Relaxed structures: Fm-3m TbAs(100) on P4/mmm SrNb4O6(001)

5 cells of TbAs(100) on 5 of SrNb4O6(001), with [03-1] along [120]; the film is strained by +1.1% and +1.1% in the plane and −0.1% along its normal. The learned potential PET-MAD placed the film on the substrate, for up to three pairs of terminations. DFT then relaxed up to 6 Å on each side of the interface, with the rest of the substrate held and the rest of the film rigid, and the same atoms of each slab alone.

The interface (20 As, 40 Nb, 60 O, 10 Sr and 20 Tb atoms), relaxed in r2SCAN+rVV10:
150
Lattice="4.162 8.324 0 -8.324 4.162 0 0 0 40.32" pbc="T T F"
O -2.11 2.064 7.297
O -6.272 6.226 7.297
O -2.11 6.226 7.297
O 2.052 6.226 7.297
O -2.11 10.388 7.297
Sr -8.304 4.167 7.648
Sr -4.142 4.167 7.648
Sr 0.02 4.167 7.648
Sr -4.142 8.329 7.648
Sr 0.02 8.329 7.648
O -4.165 2.083 9.237
Nb -2.079 2.08 9.238
O -0.003 2.083 9.237
O -6.236 4.158 9.237
O -2.074 4.158 9.237
Nb -6.241 6.242 9.238
O -4.165 6.245 9.237
Nb -2.079 6.242 9.238
O -0.003 6.245 9.237
Nb 2.083 6.242 9.238
O -6.236 8.32 9.237
O -2.074 8.32 9.237
O 2.088 8.32 9.237
O -4.165 10.407 9.237
Nb -2.079 10.405 9.238
O -2.091 2.074 11.188
O -6.253 6.236 11.188
O -2.091 6.236 11.188
O 2.071 6.236 11.188
O -2.091 10.398 11.188
Sr -8.318 4.166 11.414
Sr -4.156 4.167 11.414
Sr 0.007 4.167 11.414
Sr -4.156 8.328 11.414
Sr 0.007 8.329 11.414
O -4.162 2.081 13.128
O 0 2.081 13.128
O -6.243 4.162 13.128
O -2.081 4.162 13.128
O 2.081 4.162 13.128
O -4.162 6.243 13.128
O 0 6.243 13.128
O -2.081 8.324 13.128
O 2.081 8.324 13.128
O -4.162 10.405 13.128
Nb -2.081 2.081 13.306
Nb -6.243 6.243 13.306
Nb -2.081 6.243 13.306
Nb 2.081 6.243 13.306
Nb -2.081 10.405 13.306
O 0 0 15.344
Nb -4.162 2.081 15.252
Nb 0 2.081 15.252
Nb -6.243 4.162 15.252
O -4.162 4.162 15.344
Nb -2.081 4.162 15.252
O 0 4.162 15.344
Nb 2.081 4.162 15.252
Nb -4.162 6.243 15.252
Nb 0 6.243 15.252
O -4.162 8.324 15.344
Nb -2.081 8.324 15.252
O 0 8.324 15.344
Nb 2.081 8.324 15.252
Nb -4.162 10.405 15.252
O -4.153 2.086 17.339
O -6.248 4.171 17.339
O -2.075 8.315 17.339
O -4.171 10.4 17.339
Nb -2.053 2.09 17.387
O 0.003 2.1 17.423
O -2.061 4.159 17.423
O 2.062 4.165 17.423
O -4.162 6.243 17.364
Nb -2.071 6.215 17.387
O -0.003 6.224 17.423
Nb 2.053 6.233 17.388
Nb -6.253 6.271 17.387
O 2.081 8.324 17.365
Nb -2.081 10.405 17.353
O -0.005 0.017 19.387
O -4.145 4.168 19.387
O -4.178 8.319 19.387
O 0.006 8.308 19.387
Nb -4.13 2.086 19.454
Nb -6.248 4.194 19.454
Nb -4.161 6.243 19.53
Nb -2.075 8.293 19.453
Nb 2.081 8.324 19.53
Nb -4.194 10.4 19.454
O 0 4.162 19.55
Nb -0.019 2.081 19.667
Nb -2.081 4.181 19.666
Nb 0.019 6.243 19.666
Nb -6.242 8.307 19.666
O -2.096 8.391 21.45
Nb -2.08 10.405 21.361
O -6.227 4.096 21.451
O -4.162 6.244 21.547
O 2.08 8.325 21.547
O -4.095 10.421 21.451
O -0.066 10.389 21.451
Nb -2.217 2.064 21.588
Nb -6.224 6.107 21.588
Nb 2.217 6.262 21.588
Nb -2.098 6.379 21.588
O -0.036 1.932 21.738
O -2.23 4.199 21.737
O 0.036 6.395 21.737
O -6.091 8.288 21.738
Tb -0.323 1.306 24.204
As -3.263 1.649 24.235
Tb -2.86 4.489 24.204
As -5.807 5.065 24.235
As 3.265 6.683 24.235
Tb 0.324 7.027 24.203
As -2.516 7.43 24.234
Tb -5.463 8.004 24.203
As 0 4.166 24.34
Tb -2.081 10.41 24.507
As -0.4 1.24 27.154
Tb -3.271 1.663 27.151
Tb 0.001 4.167 27.156
As -2.926 4.567 27.154
Tb -5.819 5.057 27.151
Tb 3.272 6.67 27.151
As 0.402 7.093 27.154
Tb -2.503 7.438 27.151
As -5.396 7.928 27.154
As -2.08 10.41 27.193
As -3.33 1.669 30.04
As 0 4.167 30.04
As -5.827 4.999 30.04
As 3.33 6.664 30.04
As -2.497 7.496 30.04
Tb -0.414 1.253 30.07
Tb -2.912 4.583 30.07
Tb 0.418 7.08 30.07
Tb -5.409 7.912 30.07
Tb -2.079 10.409 30.07
Tb -3.331 1.671 32.852
Tb -0.001 4.168 32.852
Tb -5.828 5 32.852
Tb 3.328 6.665 32.852
Tb -2.499 7.498 32.852
As -0.415 1.255 32.991
As -2.912 4.584 32.991
As 0.418 7.082 32.991
As -5.409 7.914 32.991
As -2.08 10.411 32.991

The strained slab of Fm-3m TbAs(100) alone (20 As and 20 Tb atoms), relaxed in r2SCAN+rVV10:
40
Lattice="4.162 8.324 0 -8.324 4.162 0 0 0 22.4" pbc="T T F"
As -3.326 1.676 6.818
As 0.004 4.173 6.818
As -5.823 5.006 6.818
As 3.333 6.67 6.818
As -2.494 7.503 6.818
Tb -0.415 1.26 6.961
Tb -2.912 4.589 6.961
Tb 0.418 7.087 6.961
Tb -5.409 7.919 6.961
Tb -2.08 10.416 6.961
Tb -3.326 1.674 9.737
Tb 0.004 4.171 9.737
Tb -5.823 5.003 9.737
Tb 3.333 6.668 9.737
Tb -2.494 7.5 9.737
As -0.413 1.259 9.776
As -2.91 4.588 9.776
As 0.419 7.085 9.776
As -5.408 7.918 9.776
As -2.078 10.415 9.776
As -3.327 1.672 12.631
As 0.002 4.169 12.631
As -5.825 5.001 12.631
As 3.332 6.666 12.631
As -2.495 7.499 12.631
Tb -0.412 1.255 12.661
Tb -2.909 4.585 12.661
Tb 0.42 7.082 12.661
Tb -5.406 7.915 12.661
Tb -2.077 10.412 12.661
Tb -3.329 1.673 15.443
Tb 0.001 4.17 15.443
Tb -5.826 5.003 15.443
Tb 3.33 6.668 15.443
Tb -2.496 7.5 15.443
As -0.412 1.257 15.582
As -2.91 4.587 15.582
As 0.42 7.084 15.582
As -5.407 7.916 15.582
As -2.077 10.413 15.582

The interface (20 As, 40 Nb, 60 O, 10 Sr and 20 Tb atoms), relaxed in r2SCAN+rVV10:
150
Lattice="4.162 8.324 0 -8.324 4.162 0 0 0 40.32" pbc="T T F"
O -4.163 2.082 7.32
O -0.001 2.082 7.32
O -6.248 4.165 7.317
O -2.086 4.165 7.317
O 2.076 4.165 7.317
O -4.163 6.244 7.32
O -0.001 6.244 7.32
O -2.086 8.327 7.317
O 2.076 8.327 7.317
O -4.163 10.406 7.32
Nb -2.077 2.088 7.447
Nb -6.239 6.25 7.447
Nb -2.077 6.25 7.447
Nb 2.085 6.25 7.447
Nb -2.077 10.412 7.447
Nb -4.163 2.081 9.355
Nb -0.001 2.081 9.355
Nb -6.241 4.154 9.355
Nb -2.079 4.154 9.355
Nb -4.163 6.243 9.355
Nb -0.001 6.243 9.355
Nb -6.241 8.316 9.355
Nb -2.079 8.316 9.355
Nb 2.083 8.316 9.355
Nb -4.163 10.405 9.355
O 0.001 0.001 9.526
O -4.161 4.163 9.526
O 0.001 4.163 9.526
O -4.161 8.325 9.526
O 0.001 8.325 9.526
O -4.162 2.081 11.552
Nb -2.081 2.081 11.552
O 0 2.081 11.552
O -6.243 4.162 11.552
O -2.081 4.162 11.552
O 2.081 4.162 11.552
Nb -6.243 6.243 11.552
O -4.162 6.243 11.552
Nb -2.081 6.243 11.552
O 0 6.243 11.552
Nb 2.081 6.243 11.552
O -2.081 8.324 11.552
O 2.081 8.324 11.552
O -4.162 10.405 11.552
Nb -2.081 10.405 11.552
O 0 0 13.589
O -4.162 4.162 13.589
O 0 4.162 13.589
O -4.162 8.324 13.589
O 0 8.324 13.589
Nb -4.162 2.081 13.68
Nb 0 2.081 13.68
Nb -6.243 4.162 13.68
Nb -2.081 4.162 13.68
Nb 2.081 4.162 13.68
Nb -4.162 6.243 13.68
Nb 0 6.243 13.68
Nb -2.081 8.324 13.68
Nb 2.081 8.324 13.68
Nb -4.162 10.405 13.68
Nb -2.081 2.081 15.626
Nb -6.243 6.243 15.626
Nb -2.081 6.243 15.626
Nb 2.081 6.243 15.626
Nb -2.081 10.405 15.626
O -4.162 2.081 15.804
O 0 2.081 15.804
O -6.243 4.162 15.804
O -2.081 4.162 15.804
O 2.081 4.162 15.804
O -4.162 6.243 15.804
O 0 6.243 15.804
O -2.081 8.324 15.804
O 2.081 8.324 15.804
O -4.162 10.405 15.804
Sr -8.308 4.181 17.509
Sr -0.025 4.134 17.551
Sr -4.187 4.174 17.551
O -1.974 6.25 17.605
Sr -4.118 8.313 17.565
Sr -0.022 8.287 17.556
O -6.421 6.127 17.748
O -1.937 1.994 17.814
O 2.1 6.38 17.815
O -2.143 10.512 17.77
O -4.163 6.2 19.215
O -2.086 8.311 19.386
O -2.046 4.197 19.462
Nb -2.094 6.244 19.518
O -4.129 2.112 19.615
O -0.04 6.254 19.625
O -6.228 8.326 19.564
Nb -6.195 6.257 19.695
Nb -2.044 10.399 19.731
Nb -2.096 2.116 19.756
Nb 2.077 6.224 19.755
O 0.049 2.081 19.925
O -6.233 4.138 19.892
O -4.174 10.426 19.884
O 2.063 8.36 19.976
Sr -0.063 4.185 21.348
O -2.472 6.344 21.34
Sr -0.05 0.046 21.407
Sr -4.09 4.305 21.356
Sr -0.06 8.136 21.393
Sr -4.035 8.333 21.375
O -5.614 6.37 21.499
O -1.875 9.87 21.553
O -2.125 2.653 21.653
O 1.706 6.005 21.678
As 0.788 2.77 24.195
Tb 1.323 5.783 24.246
As -1.621 6.151 24.181
As 1.681 8.616 24.186
Tb -2.085 3.127 24.262
As -5.039 3.671 24.279
As -4.158 9.492 24.289
Tb -4.642 6.526 24.453
Tb -1.331 9.121 24.467
Tb -7.9 4.066 24.692
Tb 0.806 2.857 27.226
As -2.088 3.219 27.173
As 1.248 5.73 27.178
Tb -1.644 6.119 27.197
As -4.587 6.554 27.226
Tb 1.633 8.635 27.23
As -1.262 9.053 27.236
Tb -4.96 3.642 27.254
As -7.915 4.067 27.337
Tb -4.194 9.449 27.257
As 0.824 2.811 30.11
Tb -2.087 3.227 30.139
As -5.003 3.644 30.11
Tb -7.914 4.06 30.139
Tb 1.242 5.724 30.139
As -1.673 6.141 30.11
Tb -4.584 6.557 30.139
As 1.657 8.638 30.11
Tb -1.255 9.054 30.139
As -4.17 9.47 30.11
Tb 0.823 2.813 32.921
Tb -5.004 3.645 32.921
Tb -1.674 6.142 32.921
Tb 1.655 8.64 32.921
Tb -4.172 9.472 32.921
As -2.088 3.229 33.06
As -7.915 4.061 33.06
As 1.242 5.726 33.06
As -4.585 6.559 33.06
As -1.255 9.056 33.06
